Relaxed structures from a DFT study of these cases:
- the reaction [C6H5N]H* + Ru(EtCp)2 → [C6H5N]Ru(EtCp)* + EtCpH (Ru(EtCp)2 = bis(ethylcyclopentadienyl)ruthenium) at a full inhibitor layer of aniline (bound by aniline + OH* → C6H6N* + H2O; 4.2 per nm²), less one molecule per cell, on amorphous HfO2 with 6.7 OH per nm²
- bis(ethylcyclopentadienyl)ruthenium adsorbed on a full inhibitor layer of aniline (bound by aniline + OH* → C6H6N* + H2O; 4.2 per nm²), less one molecule per cell, on amorphous HfO2 with 6.7 OH per nm²
- the reaction O-H* + Ru(EtCp)2 → O-Ru(EtCp)* + EtCpH (Ru(EtCp)2 = bis(ethylcyclopentadienyl)ruthenium) at a full inhibitor layer of aniline (bound by aniline + OH* → C6H6N* + H2O; 4.2 per nm²), less one molecule per cell, on amorphous HfO2 with 6.7 OH per nm²
- the reaction O-H* + Ru(EtCp)2 → O-Ru(EtCp)* + EtCpH (Ru(EtCp)2 = bis(ethylcyclopentadienyl)ruthenium) at a full inhibitor layer of aniline (bound by aniline + OH* → C6H6N* + H2O; 4.2 per nm²) on amorphous HfO2 with 6.7 OH per nm²
- bis(ethylcyclopentadienyl)ruthenium adsorbed on a full inhibitor layer of aniline (bound by aniline + OH* → C6H6N* + H2O; 4.2 per nm²) on amorphous HfO2 with 6.7 OH per nm²
- the reaction [C6H6N]* + Ru(EtCp)2 → EtCp* + [C6H6N]Ru(EtCp) (Ru(EtCp)2 = bis(ethylcyclopentadienyl)ruthenium) at a full inhibitor layer of aniline (bound by aniline + OH* → C6H6N* + H2O; 4.2 per nm²) on amorphous HfO2 with 6.7 OH per nm²

They can include metastable forms and reference structures, such as a clean host or a free molecule. Learned potentials proposed many of the starting structures, and made any amorphous part.

A slab (C38H52Hf28N4O59Ru), relaxed in r2SCAN+rVV10 with the first 49 atoms held:
182
Lattice="11.0452 0 0 -0.3012 10.8186 0 0 0 35" pbc="T T F"
H 3.936 6.808 6
O 4.147 7.473 6.655
H 0.503 1.544 7.021
H 2.618 3.776 7.005
O 1.034 0.885 7.479
O 1.971 3.436 7.627
H 6.892 8.544 7.691
O 1.544 9.102 7.869
O 9.528 8.735 8.066
Hf 3.057 7.979 8.209
H 4.377 10.627 8.22
O 2.018 6.307 8.3
O 4.565 9.685 8.311
O 6.901 8.257 8.61
Hf -0.088 9.996 8.559
O 10.165 4.413 8.75
Hf 2.333 1.742 8.914
O 4.261 1.958 8.916
Hf 1.026 4.792 8.981
H 6.879 6.044 8.958
O 9.872 0.572 9.287
O 6.962 5.309 9.578
O 7.571 2.533 9.751
Hf 8.725 8.243 9.782
O 1.72 0.124 9.932
Hf 5.617 9.168 10.042
O 1.548 3.061 10.13
Hf 8.717 4.309 10.109
O 3.958 7.954 10.117
Hf 5.618 2.347 10.356
O 9.403 6.454 10.389
O 10.53 9.066 10.431
O 5.564 0.263 10.567
Hf 8.797 1.012 10.78
O 7.66 9.826 10.836
O 0.983 5.385 10.872
O 5.046 4.194 10.951
O 6.887 7.56 10.973
O 9.74 2.813 11.216
Hf 6.206 5.764 11.69
O 1.466 8.172 11.661
Hf 0.733 10.249 11.7
Hf -0.152 6.857 11.828
Hf 0.517 3.438 11.92
O 7.726 4.499 11.956
O 4.279 2.079 12.061
O 6.846 1.814 12.203
Hf 3.387 7.977 12.179
O 5.192 9.052 12.168
O 9.966 0.191 12.265
O 1 1.499 12.363
O 4.176 6.124 12.359
O 2.782 10.198 12.548
Hf 5.155 0.296 12.643
O 10.283 5.034 12.596
Hf 4.041 3.949 12.824
O 9.4 8.103 12.798
Hf 7.377 8.693 12.757
O 2.065 4.042 13.159
O 6.74 6.886 13.476
O 6.703 10.46 13.503
Hf 7.472 3.153 13.573
O 5.801 4.326 13.631
O 0.431 9.91 13.728
O 0.391 6.866 13.906
Hf 10.781 1.074 14
O -0.042 3.16 14.237
O 3 8.119 14.221
O 8.853 1.757 14.302
O 4.46 0.022 14.555
Hf 10.247 5.148 14.581
O 3.845 2.779 14.782
O 8.291 4.699 14.833
Hf 10.143 8.612 14.753
Hf 2.222 10.098 14.77
O 7.929 8.745 14.873
O 6.493 1.895 14.958
O 1.573 1.214 15.102
Hf 1.885 3.373 15.125
H 5.665 4.93 15.08
Hf 7.898 0.152 15.168
O 3.189 5.188 15.232
Hf 1.942 6.832 15.337
Hf 7.466 6.645 15.369
O 9.613 10.533 15.385
O 9.479 6.824 15.598
O 0.751 5.054 15.848
Hf 4.838 1.49 15.902
O 0.957 8.614 15.858
O 5.809 5.38 15.978
O 6.532 0.116 16.719
H 7.559 3.529 16.68
N 3.159 10.634 16.837
H 3.926 9.965 16.94
O 3.181 6.912 17.035
Hf 4.141 4.943 17.108
O 2.599 3.438 17.168
N 6.882 7.421 17.246
H 0.994 0.708 17.35
H 5.902 7.279 17.468
H 6.325 10.388 17.517
H 9.488 7.951 17.585
N 5.144 2.873 17.652
C 7.577 3.166 17.698
H 0.942 5.939 17.808
H 9.684 3.431 17.888
H 3.104 7.312 17.906
H 2.071 3.383 17.975
C 2.881 0.012 18.102
C 1.584 0.522 18.24
C 7.437 8.268 18.17
C 8.823 8.493 18.246
H 4.429 2.605 18.328
C 6.386 2.785 18.323
C 8.775 3.12 18.397
C 0.897 6.078 18.875
H 6.897 5.203 19.058
N 4.2 5.495 19.088
H 5.569 8.667 19.146
C 6.625 8.918 19.124
C 9.352 9.327 19.217
H 10.426 9.463 19.25
H 4.325 10.196 19.187
H 1.727 8.131 19.293
C 3.307 10.559 19.274
C 1.049 0.752 19.502
H -0.096 4.162 19.462
H 0.032 1.12 19.574
C 6.439 2.319 19.638
C 1.302 7.2 19.647
C 8.809 2.711 19.727
C 0.341 5.098 19.762
C 6.502 5.737 19.912
C 5.106 5.977 19.991
H 5.523 1.985 20.112
C 7.166 9.746 20.094
C 8.537 9.971 20.142
H 3.371 2.782 20.211
C 7.632 2.303 20.338
H 9.735 2.696 20.288
Ru 2.384 5.395 20.281
C 2.758 10.772 20.53
C 1.771 0.462 20.657
H 8.428 5.974 20.791
H 6.509 10.207 20.824
C 7.364 6.168 20.902
H 8.962 10.628 20.892
C 3.352 3.492 21.027
C 1.002 6.912 21.029
C 0.342 5.657 21.079
C 4.669 6.732 21.112
H 3.633 7.077 21.139
H 7.643 1.966 21.369
H 3.351 10.552 21.412
H 1.224 3.283 21.534
H 1.343 0.638 21.636
H 5.37 4.185 21.662
C 2.178 3.749 21.751
H 10.644 9.153 21.794
C 4.513 3.594 21.994
H -0.032 5.191 21.978
C 6.892 6.842 22.034
H 2.025 8.521 21.96
C 5.537 7.121 22.128
H 4.905 2.581 22.182
C 1.244 7.799 22.206
C -0.032 8.538 22.614
H 7.58 7.174 22.802
H 10.221 7.833 22.876
H 1.611 7.192 23.04
H 5.15 7.678 22.976
C 2.55 4.187 23.101
C 3.887 4.118 23.256
H 0.154 9.181 23.476
H 1.84 4.525 23.846
H 5.473 5.203 24.109
C 4.706 4.493 24.44
H 5.265 3.609 24.774
H 3.393 5.986 25.293
C 3.916 5.078 25.6
H 3.17 4.372 25.969
H 4.574 5.335 26.431

A slab (C31H42Hf28N4O59Ru), relaxed in r2SCAN+rVV10 with the first 49 atoms held:
165
Lattice="11.0452 0 0 -0.3012 10.8186 0 0 0 35" pbc="T T F"
H 3.936 6.808 6
O 4.147 7.473 6.655
H 0.503 1.544 7.021
H 2.618 3.776 7.005
O 1.034 0.885 7.479
O 1.971 3.436 7.627
H 6.892 8.544 7.691
O 1.544 9.102 7.869
O 9.528 8.735 8.066
Hf 3.057 7.979 8.209
H 4.377 10.627 8.22
O 2.018 6.307 8.3
O 4.565 9.685 8.311
O 6.901 8.257 8.61
Hf -0.088 9.996 8.559
O 10.165 4.413 8.75
Hf 2.333 1.742 8.914
O 4.261 1.958 8.916
Hf 1.026 4.792 8.981
H 6.879 6.044 8.958
O 9.872 0.572 9.287
O 6.962 5.309 9.578
O 7.571 2.533 9.751
Hf 8.725 8.243 9.782
O 1.72 0.124 9.932
Hf 5.617 9.168 10.042
O 1.548 3.061 10.13
Hf 8.717 4.309 10.109
O 3.958 7.954 10.117
Hf 5.618 2.347 10.356
O 9.403 6.454 10.389
O 10.53 9.066 10.431
O 5.564 0.263 10.567
Hf 8.797 1.012 10.78
O 7.66 9.826 10.836
O 0.983 5.385 10.872
O 5.046 4.194 10.951
O 6.887 7.56 10.973
O 9.74 2.813 11.216
Hf 6.206 5.764 11.69
O 1.466 8.172 11.661
Hf 0.733 10.249 11.7
Hf -0.152 6.857 11.828
Hf 0.517 3.438 11.92
O 7.726 4.499 11.956
O 4.279 2.079 12.061
O 6.846 1.814 12.203
Hf 3.387 7.977 12.179
O 5.192 9.052 12.168
O 9.962 0.181 12.264
O 0.993 1.49 12.35
O 4.179 6.123 12.351
O 2.792 10.2 12.549
Hf 5.151 0.294 12.645
O 10.288 5.035 12.598
Hf 4.045 3.961 12.82
O 9.399 8.104 12.804
Hf 7.376 8.692 12.76
O 2.074 3.989 13.136
O 6.75 6.887 13.477
O 6.699 10.457 13.516
Hf 7.491 3.148 13.572
O 5.814 4.321 13.612
O 0.438 9.908 13.728
O 0.386 6.867 13.905
Hf 10.782 1.066 13.987
O -0.05 3.155 14.223
O 2.997 8.126 14.222
O 8.859 1.746 14.29
O 4.464 0.053 14.566
Hf 10.254 5.15 14.585
O 8.302 4.706 14.821
Hf 10.151 8.612 14.757
Hf 2.236 10.101 14.772
O 3.884 2.816 14.866
O 7.931 8.746 14.892
O 6.52 1.906 14.989
H 5.738 4.937 14.951
O 1.588 1.217 15.065
Hf 1.877 3.351 15.103
O 3.19 5.201 15.093
Hf 7.904 0.155 15.175
Hf 1.933 6.832 15.342
Hf 7.483 6.663 15.384
O 9.621 10.535 15.389
O 9.5 6.828 15.62
O 0.768 5.041 15.845
Hf 4.873 1.485 15.949
O 5.842 5.381 15.876
O 0.957 8.617 15.86
O 6.551 0.13 16.747
H 7.56 3.703 16.766
Hf 4.157 4.894 16.908
N 3.125 10.659 16.853
O 3.2 6.835 16.987
H 3.862 9.975 17.047
O 2.589 3.415 17.118
H 0.859 0.516 17.219
N 6.865 7.366 17.284
H 5.91 7.122 17.529
H 6.312 10.355 17.514
N 5.161 2.926 17.683
H 9.423 8.041 17.65
C 7.573 3.372 17.795
H 1.996 3.546 17.867
H 3.067 7.082 17.924
H 9.663 3.767 18.041
C 2.803 0.185 18.073
C 1.459 0.576 18.118
H 0.351 6.094 18.132
C 7.354 8.255 18.211
H 4.434 2.659 18.35
C 8.726 8.556 18.302
C 6.389 2.932 18.396
C 8.757 3.406 18.522
H 1.622 8.433 18.638
N 4.24 5.464 18.906
C 0.698 6.443 19.096
H 5.437 8.616 19.131
C 6.493 8.879 19.144
C 3.539 0.214 19.269
C 0.896 1.036 19.301
H 10.896 1.324 19.305
C 9.205 9.416 19.276
H 10.273 9.593 19.335
H 4.28 10.724 19.256
C 1.392 7.659 19.358
C 6.435 2.501 19.726
C 8.789 2.996 19.851
Ru 2.595 5.962 19.96
H 6.585 6.293 20.025
C 4.742 5.168 20.141
C 6.987 9.746 20.111
H 5.522 2.163 20.205
C 8.347 10.026 20.186
C 7.619 2.537 20.444
H 9.711 3.027 20.419
C 0.497 5.771 20.358
C 2.965 0.661 20.453
C 1.642 1.092 20.475
H -0.012 4.829 20.495
H 3.17 3.725 20.554
C 5.932 5.731 20.681
C 1.647 7.708 20.772
H 6.3 10.2 20.818
H 8.732 10.7 20.941
C 3.901 4.399 21.01
H 2.188 8.493 21.282
H 3.561 0.682 21.359
H 1.194 1.447 21.396
C 1.055 6.57 21.397
H 7.622 2.215 21.48
C 6.242 5.538 22.002
C 4.238 4.247 22.37
H 7.161 5.959 22.397
C 5.389 4.813 22.862
C 1.011 6.286 22.86
H 3.599 3.649 23.012
H 1.02 5.204 23.021
H 9.904 6.479 23.064
H 1.915 6.679 23.333
H 10.782 7.978 23.344
C 10.81 6.899 23.505
H 5.658 4.684 23.904
H 10.787 6.711 24.58
